Relaxed point defects in ZnPr2O4 (P42/ncm)

Each is one defect in a periodic cell, named by the atoms that it adds and removes. Nearby atoms may have rearranged, and its site needn't be the most stable one. Unless it was free, the lattice is the bulk crystal's, which may come from another functional.

Zn in place of one O atom (O63Pr32Zn17, charge -2), loosely relaxed in r2SCAN:
112
Lattice="11.1365 0 0 0 11.1365 0 0 0 12.4338" pbc="T T T"
O 6.807 9.833 0.001
O 7.115 4.289 0.133
Zn 5.588 5.587 0.066
O 4.176 6.959 0.124
Zn 2.762 8.328 0.067
O 1.225 9.617 0.123
Zn 0.066 5.537 0.201
O 9.745 6.962 0.231
Zn 8.286 8.383 0.199
O 4.249 4.117 0.266
O 4.094 9.805 0.264
Zn 8.451 2.791 0.351
Zn 11.044 11.124 0.352
O 9.887 4.131 0.526
O 9.591 9.8 0.52
Pr 7.997 0.053 1.721
Pr 0.352 2.723 1.716
Pr 2.816 5.578 1.727
Pr 8.241 5.699 1.726
Pr 0.109 8.222 1.728
Pr 5.534 8.337 1.723
Pr 2.806 0.059 1.771
Pr 5.546 2.731 1.775
O 0.416 0.34 2.329
O 5.56 0.354 2.28
O 2.792 2.433 2.288
O 7.935 2.432 2.326
O 0.454 5.841 2.289
O 5.77 5.859 2.276
O 2.579 8.057 2.274
O 7.898 8.081 2.291
O 10.908 3.162 3.931
O 8.66 5.32 3.906
O 10.83 8.596 3.91
O 8.583 10.755 3.932
O 5.345 3.06 4.021
O 3.118 5.166 3.968
O 5.232 8.759 3.966
O 3.008 10.859 4.025
Pr 8.394 2.949 4.504
Pr 5.556 5.479 4.54
Pr 2.794 8.436 4.537
Pr 11.097 10.969 4.508
Pr 2.96 2.828 4.59
Pr 11.038 5.542 4.556
Pr 8.45 8.377 4.558
Pr 5.389 11.095 4.589
O 1.375 1.374 5.922
O 6.972 1.405 5.916
O 9.742 1.394 5.948
O 1.398 6.894 5.918
O 6.95 7.02 5.917
Zn 11.132 2.792 5.969
O 4.174 6.964 5.964
Zn 8.356 11.128 5.965
O 7.039 4.224 6.108
Zn 2.834 5.54 6.102
O 9.743 6.962 6.111
Zn 5.519 8.382 6.097
O 1.321 9.688 6.107
O 4.174 1.395 6.277
O 1.458 4.106 6.283
O 6.901 9.808 6.278
Zn 5.634 2.823 6.365
Zn 2.718 11.095 6.364
Zn 8.364 5.64 6.484
Zn 11.126 8.28 6.487
O 4.168 4.121 6.556
O 9.868 4.262 6.556
O 9.626 9.662 6.555
O 4.195 9.809 6.565
Pr 10.926 0.03 7.938
Pr 5.906 0.241 7.95
Pr 8.561 2.759 7.938
Pr 2.446 2.538 7.953
Pr 0.402 5.535 8.033
Pr 5.473 5.619 7.96
Pr 2.882 8.302 7.958
Pr 7.951 8.385 8.035
O 2.127 0.14 8.431
O 6.221 2.641 8.429
O 2.931 6.053 8.44
O 5.428 7.867 8.442
O 8.521 0.503 8.533
O 10.97 2.287 8.531
O 7.871 6.008 8.465
O 0.484 7.913 8.467
O 1.616 4.003 9.487
O 6.74 9.921 9.489
Zn 4.18 1.394 10.227
O 8.544 3.386 10.202
O 10.668 5.604 10.249
O 10.944 10.535 10.202
O 5.366 5.301 10.267
O 8.816 8.31 10.252
O 2.991 8.615 10.265
Pr 6.173 3.089 10.701
Pr 10.967 3.081 10.748
Pr 2.935 5.451 10.732
Pr 8.398 5.775 10.692
Pr 11.088 8.141 10.692
Pr 5.418 8.473 10.733
Pr 2.18 10.822 10.703
Pr 8.518 10.851 10.752
Zn 5.312 0.221 12.082
Zn 3.043 2.564 12.077
O 1.456 6.848 12.139
O 6.896 7.067 12.143
O 1.388 1.331 12.287
O 7.002 1.43 12.258
O 9.767 1.405 12.361
O 1.536 4.08 12.43

Zn in place of one O atom (O63Pr32Zn17, charge -4), loosely relaxed in r2SCAN:
112
Lattice="11.1365 0 0 0 11.1365 0 0 0 12.4338" pbc="T T T"
O 6.965 4.175 0.041
Zn 5.543 5.544 0.035
O 4.176 6.967 0.039
Zn 5.569 0.008 0.072
Zn 8.354 2.742 0.084
O 4.156 4.158 0.127
Zn 0.009 5.569 0.072
O 9.694 6.894 0.1
Zn 2.741 8.354 0.086
O 6.895 9.694 0.101
Zn 8.321 8.321 0.237
O 9.693 9.69 0.262
O 9.758 4.131 0.371
O 4.131 9.759 0.372
Pr 8.367 0.124 1.721
Pr 5.51 2.791 1.731
Pr 2.79 5.509 1.731
Pr 8.211 5.556 1.697
Pr 5.557 8.212 1.698
Pr 0.123 8.367 1.722
Pr 3.001 0.26 1.892
Pr 0.257 3 1.891
O 5.734 0.429 2.233
O 0.43 5.733 2.234
Zn 0.268 0.265 2.275
O 7.964 2.629 2.262
O 2.8 2.799 2.251
O 5.685 5.686 2.267
O 7.907 7.906 2.274
O 2.632 7.962 2.262
O 10.615 8.266 3.95
O 8.266 10.616 3.949
O 5.267 3.055 4.016
O 3.057 5.266 4.015
O 8.605 5.389 3.983
O 5.39 8.606 3.983
O 10.877 3.413 4.09
O 3.415 10.877 4.09
Pr 8.514 2.919 4.492
Pr 5.451 5.449 4.545
Pr 11.042 5.728 4.492
Pr 8.299 8.3 4.46
Pr 2.919 8.516 4.491
Pr 5.729 11.043 4.492
Pr 2.807 2.808 4.552
Pr 10.844 10.845 4.745
O 6.996 1.406 5.907
O 6.926 6.926 5.931
O 1.406 6.997 5.905
O 1.384 1.384 6.016
O 9.695 1.417 6.142
Zn 5.567 2.77 6.143
Zn 11.127 2.811 6.15
Zn 2.77 5.567 6.142
O 1.417 9.696 6.141
Zn 2.811 11.127 6.149
O 6.957 4.166 6.164
O 4.166 6.957 6.162
O 4.166 1.421 6.326
O 1.421 4.166 6.326
Zn 8.347 5.564 6.274
Zn 5.564 8.347 6.273
O 9.735 6.973 6.393
O 6.973 9.734 6.393
Zn 8.343 0.01 6.503
O 4.168 4.168 6.512
Zn 0.01 8.343 6.502
O 9.733 4.201 6.576
O 4.201 9.732 6.577
O 9.771 9.771 6.791
Pr 5.588 0.131 7.931
Pr 2.72 2.72 7.934
Pr 8.214 2.787 7.923
Pr 0.131 5.588 7.931
Pr 5.594 5.593 7.925
Pr 2.787 8.214 7.922
Pr 8.201 8.201 7.914
Pr 0.184 0.184 8.03
O 7.956 5.793 8.422
O 5.791 7.955 8.421
O 2.603 0.168 8.454
O 7.962 0.436 8.511
O 0.167 2.603 8.454
O 5.83 2.583 8.459
O 2.585 5.831 8.458
O 0.437 7.962 8.511
O 10.48 10.481 9.91
O 3.33 3.332 10.03
O 8.393 3.286 10.142
O 3.287 8.394 10.14
O 10.693 5.431 10.152
O 5.47 5.471 10.221
O 8.351 8.354 10.186
O 5.431 10.693 10.154
Pr 5.622 2.956 10.731
Pr 10.847 2.992 10.709
Pr 2.956 5.623 10.731
Pr 8.307 5.611 10.702
Pr 5.613 8.307 10.701
Pr 10.912 8.342 10.746
Pr 2.992 10.846 10.709
Pr 8.342 10.912 10.746
O 1.385 1.384 10.927
Zn 2.675 2.675 11.888
O 9.66 1.34 11.967
O 1.34 9.659 11.965
O 6.921 1.395 12.133
O 1.396 6.921 12.133
O 4.106 1.391 12.263
O 1.389 4.104 12.264
O 6.931 6.93 12.297
Zn 0.345 0.344 12.378

Zn in place of one O atom (O63Pr32Zn17, charge +3, atomic moments summing to 0.6 μB), relaxed in r2SCAN:
112
Lattice="11.1365 0 0 0 11.1365 0 0 0 12.4338" pbc="T T T"
Zn 0.023 0.021 0.065
O 6.943 4.189 0.1
O 4.191 6.941 0.1
O 9.763 7.002 0.14
O 7.004 9.761 0.139
Zn 5.621 0.025 0.16
Zn 8.325 2.795 0.206
Zn 0.027 5.62 0.162
Zn 5.558 5.556 0.181
Zn 2.797 8.323 0.206
O 4.142 4.141 0.262
Zn 8.373 8.371 0.261
O 9.713 4.241 0.399
O 4.242 9.712 0.399
O 9.791 9.79 0.374
Pr 8.269 0.119 1.725
Pr 5.548 2.755 1.744
Pr 2.757 5.545 1.745
Pr 0.12 8.267 1.724
Pr 2.792 0.123 1.779
Pr 0.125 2.791 1.78
Pr 8.245 5.635 1.761
Pr 5.637 8.243 1.759
O 0.382 0.38 2.163
O 5.759 0.364 2.259
O 2.51 2.509 2.288
O 8.04 2.5 2.269
O 0.366 5.756 2.26
O 5.775 5.772 2.329
O 2.502 8.038 2.269
O 8.05 8.048 2.324
O 10.914 8.681 3.918
O 8.686 10.91 3.917
O 5.227 3.022 3.996
O 10.879 3.034 4.02
O 3.027 5.225 3.997
O 8.708 5.219 3.987
O 5.219 8.707 3.983
O 3.035 10.88 4.019
Pr 11.098 11.096 4.438
Pr 8.397 2.866 4.524
Pr 11.104 5.447 4.53
Pr 2.864 8.396 4.523
Pr 8.414 8.409 4.542
Pr 5.449 11.106 4.53
Pr 2.868 2.866 4.573
Pr 5.424 5.418 4.578
O 6.941 6.938 5.842
O 6.936 1.388 5.91
O 1.39 6.934 5.909
Zn 8.343 0.002 6.013
O 1.35 1.348 5.998
Zn 0.004 8.341 6.015
Zn 11.117 2.777 6.15
O 9.759 6.945 6.141
O 6.947 9.756 6.137
Zn 2.779 11.115 6.149
O 9.74 1.374 6.202
O 6.971 4.149 6.243
Zn 8.365 5.549 6.188
O 4.151 6.969 6.239
Zn 5.551 8.363 6.166
O 1.376 9.738 6.202
O 4.133 1.386 6.35
O 1.388 4.132 6.349
O 9.704 9.702 6.341
Zn 5.558 2.765 6.409
Zn 2.767 5.556 6.403
O 4.175 4.173 6.634
O 9.76 4.15 6.639
O 4.153 9.757 6.632
Pr 11.03 11.028 7.769
Pr 8.295 2.645 7.921
Pr 5.738 5.741 7.886
Pr 11.128 5.783 7.908
Pr 2.651 8.293 7.919
Pr 8.31 8.313 7.909
Pr 5.785 11.121 7.907
Pr 2.661 2.66 7.958
O 8.109 5.981 8.414
O 5.98 8.112 8.413
O 8.197 0.171 8.461
O 5.95 2.379 8.502
O 2.386 5.949 8.5
O 0.177 8.196 8.462
O 2.279 0.235 8.784
O 0.236 2.276 8.784
Zn 0.975 0.974 10.134
O 3.283 3.281 10.096
O 10.72 10.718 10.141
O 8.406 3.305 10.16
O 5.497 5.497 10.188
O 10.667 5.572 10.188
O 3.306 8.404 10.16
O 8.518 8.516 10.243
O 5.573 10.666 10.189
Pr 5.672 2.993 10.701
Pr 2.995 5.67 10.701
Pr 8.269 5.703 10.713
Pr 5.703 8.267 10.713
Pr 10.964 8.345 10.742
Pr 8.347 10.962 10.743
Pr 10.69 3.301 10.779
Pr 3.302 10.688 10.78
Zn 2.794 2.793 12.014
O 6.976 1.407 12.127
O 1.409 6.974 12.126
O 6.97 6.969 12.323
O 4.023 1.322 12.363
O 9.901 1.51 12.386
O 1.324 4.021 12.363
O 1.512 9.899 12.386

Zn in place of one O atom (O63Pr32Zn17, charge -3, atomic moments summing to 0.6 μB), loosely relaxed in r2SCAN:
112
Lattice="11.1365 0 0 0 11.1365 0 0 0 12.4338" pbc="T T T"
Zn 5.584 5.585 0.075
O 4.173 6.957 0.13
Zn 2.751 8.316 0.083
O 1.205 9.592 0.142
O 7.103 4.28 0.182
Zn 0.064 5.536 0.199
O 9.744 6.971 0.222
Zn 8.282 8.389 0.163
O 4.229 4.135 0.294
O 4.089 9.777 0.293
Zn 8.459 2.79 0.358
Zn 11.048 11.116 0.351
O 9.876 4.15 0.536
O 9.571 9.818 0.506
Pr 7.983 0.047 1.737
Pr 0.359 2.702 1.707
Pr 2.811 5.576 1.73
Pr 8.241 5.719 1.721
Pr 0.094 8.212 1.732
Pr 5.531 8.333 1.725
Pr 2.81 0.077 1.753
Pr 5.545 2.719 1.755
O 0.407 0.322 2.339
O 5.58 0.338 2.289
O 2.773 2.444 2.311
O 7.941 2.414 2.332
O 0.446 5.836 2.287
O 5.773 5.88 2.292
O 2.563 8.042 2.289
O 7.906 8.109 2.283
O 10.915 3.147 3.94
O 8.686 5.315 3.888
O 10.801 8.606 3.904
O 5.344 3.055 4.002
O 3.091 5.167 3.968
O 5.252 8.765 3.965
O 8.581 10.769 3.954
O 3.008 10.868 4.019
Pr 8.411 2.94 4.495
Pr 5.546 5.474 4.546
Pr 2.8 8.445 4.539
Pr 11.085 10.976 4.51
Pr 2.979 2.821 4.615
Pr 11.041 5.534 4.551
Pr 8.441 8.388 4.558
Pr 5.367 11.107 4.61
O 1.381 1.364 5.907
O 6.963 1.415 5.893
O 1.394 6.886 5.925
O 6.946 7.026 5.923
Zn 8.339 0.002 5.995
O 9.741 1.399 5.971
Zn 0.017 2.788 5.99
O 7.081 4.233 6.049
O 4.169 6.973 5.957
Zn 2.836 5.539 6.094
O 9.74 6.965 6.071
Zn 5.516 8.389 6.093
O 1.292 9.675 6.061
O 4.173 1.403 6.341
O 1.5 4.077 6.314
O 6.871 9.831 6.299
Zn 5.655 2.841 6.356
Zn 2.703 11.083 6.356
O 4.224 4.165 6.487
Zn 8.377 5.646 6.476
Zn 11.112 8.276 6.484
O 4.159 9.789 6.521
O 9.916 4.287 6.571
O 9.585 9.644 6.58
Pr 10.893 0.008 7.933
Pr 8.587 2.795 7.923
Pr 5.912 0.314 8.002
Pr 2.443 2.46 8.016
Pr 0.45 5.537 8.039
Pr 5.471 5.606 7.962
Pr 2.886 8.316 7.957
Pr 7.908 8.38 8.044
O 2.07 0.031 8.384
O 6.272 2.773 8.376
O 2.944 6.061 8.432
O 5.424 7.862 8.436
O 8.47 0.551 8.535
O 11.015 2.257 8.535
O 7.872 5.983 8.459
O 0.484 7.932 8.464
O 1.624 4.013 9.481
O 6.747 9.914 9.485
O 8.627 3.383 10.191
O 10.67 5.623 10.244
O 10.851 10.545 10.194
Zn 4.201 1.354 10.274
O 5.347 5.323 10.274
O 8.802 8.278 10.253
O 3.008 8.581 10.269
Pr 6.206 3.13 10.663
Pr 2.936 5.452 10.731
Pr 8.403 5.776 10.694
Pr 11.072 8.139 10.696
Pr 5.413 8.481 10.731
Pr 2.147 10.763 10.665
Pr 10.99 3.067 10.755
Pr 8.481 10.895 10.768
Zn 3.053 2.555 12.008
Zn 5.313 0.224 12.078
O 1.452 6.84 12.133
O 6.895 7.06 12.145
O 7.056 1.423 12.245
O 1.427 1.289 12.322
O 9.826 1.446 12.383
O 1.522 4.069 12.422
O 6.793 9.828 12.432
